Relaxed crystal structures

CaZn4Se5 (P3m1), relaxed in HSE06:
{"group": "P3m1", "cell": {"a": 4.113, "c": 34.529}, "sites": [["Ca", "1a", 0, 0, 0], ["Ca", "1a", 0, 0, 0.2167], ["Zn", "1a", 0, 0, 0.4204], ["Zn", "1a", 0, 0, 0.6094], ["Zn", "1a", 0, 0, 0.7983], ["Zn", "1b", "1/3", "2/3", 0.1093], ["Zn", "1b", "1/3", "2/3", 0.3263], ["Zn", "1b", "1/3", "2/3", 0.5149], ["Zn", "1b", "1/3", "2/3", 0.7039], ["Zn", "1b", "1/3", "2/3", 0.8924], ["Se", "1a", 0, 0, 0.1332], ["Se", "1a", 0, 0, 0.3489], ["Se", "1a", 0, 0, 0.5378], ["Se", "1a", 0, 0, 0.7267], ["Se", "1a", 0, 0, 0.9165], ["Se", "1b", "1/3", "2/3", 0.0383], ["Se", "1b", "1/3", "2/3", 0.2551], ["Se", "1b", "1/3", "2/3", 0.4434], ["Se", "1b", "1/3", "2/3", 0.6323], ["Se", "1b", "1/3", "2/3", 0.8211]]}

CaZn4Se5 (P3m1), relaxed in HSE06:
{"group": "P3m1", "cell": {"a": 4.078, "c": 33.61}, "sites": [["Ca", "1c", "2/3", "1/3", 0], ["Ca", "1a", 0, 0, 0.2072], ["Zn", "1a", 0, 0, 0.4181], ["Zn", "1a", 0, 0, 0.6134], ["Zn", "1a", 0, 0, 0.8088], ["Zn", "1b", "1/3", "2/3", 0.1132], ["Zn", "1b", "1/3", "2/3", 0.3208], ["Zn", "1b", "1/3", "2/3", 0.5158], ["Zn", "1b", "1/3", "2/3", 0.7111], ["Zn", "1b", "1/3", "2/3", 0.9059], ["Se", "1c", "2/3", "1/3", 0.1416], ["Se", "1a", 0, 0, 0.3457], ["Se", "1a", 0, 0, 0.541], ["Se", "1a", 0, 0, 0.7363], ["Se", "1a", 0, 0, 0.9344], ["Se", "1b", "1/3", "2/3", 0.0416], ["Se", "1b", "1/3", "2/3", 0.2489], ["Se", "1b", "1/3", "2/3", 0.4434], ["Se", "1b", "1/3", "2/3", 0.6387], ["Se", "1b", "1/3", "2/3", 0.8338]]}

MgZn4S5 (P3m1), relaxed in HSE06:
{"group": "P3m1", "cell": {"a": 3.869, "c": 31.652}, "sites": [["Mg", "1a", 0, 0, 0], ["Mg", "1a", 0, 0, 0.2041], ["Zn", "1a", 0, 0, 0.4045], ["Zn", "1a", 0, 0, 0.6018], ["Zn", "1a", 0, 0, 0.7991], ["Zn", "1b", "1/3", "2/3", 0.1018], ["Zn", "1b", "1/3", "2/3", 0.3059], ["Zn", "1b", "1/3", "2/3", 0.5032], ["Zn", "1b", "1/3", "2/3", 0.7005], ["Zn", "1b", "1/3", "2/3", 0.8977], ["S", "1a", 0, 0, 0.1264], ["S", "1a", 0, 0, 0.3301], ["S", "1a", 0, 0, 0.5274], ["S", "1a", 0, 0, 0.7247], ["S", "1a", 0, 0, 0.9223], ["S", "1b", "1/3", "2/3", 0.0276], ["S", "1b", "1/3", "2/3", 0.2317], ["S", "1b", "1/3", "2/3", 0.4288], ["S", "1b", "1/3", "2/3", 0.6261], ["S", "1b", "1/3", "2/3", 0.8234]]}

MgCd4Se5 (P3m1), relaxed in HSE06:
{"group": "P3m1", "cell": {"a": 4.327, "c": 35.152}, "sites": [["Mg", "1a", 0, 0, 0], ["Mg", "1a", 0, 0, 0.1964], ["Cd", "1a", 0, 0, 0.3949], ["Cd", "1a", 0, 0, 0.5973], ["Cd", "1a", 0, 0, 0.7997], ["Cd", "1b", "1/3", "2/3", 0.0971], ["Cd", "1b", "1/3", "2/3", 0.2935], ["Cd", "1b", "1/3", "2/3", 0.4961], ["Cd", "1b", "1/3", "2/3", 0.6985], ["Cd", "1b", "1/3", "2/3", 0.9009], ["Se", "1a", 0, 0, 0.1228], ["Se", "1a", 0, 0, 0.3191], ["Se", "1a", 0, 0, 0.5215], ["Se", "1a", 0, 0, 0.7239], ["Se", "1a", 0, 0, 0.9265], ["Se", "1b", "1/3", "2/3", 0.0214], ["Se", "1b", "1/3", "2/3", 0.2177], ["Se", "1b", "1/3", "2/3", 0.4203], ["Se", "1b", "1/3", "2/3", 0.6227], ["Se", "1b", "1/3", "2/3", 0.8252]]}
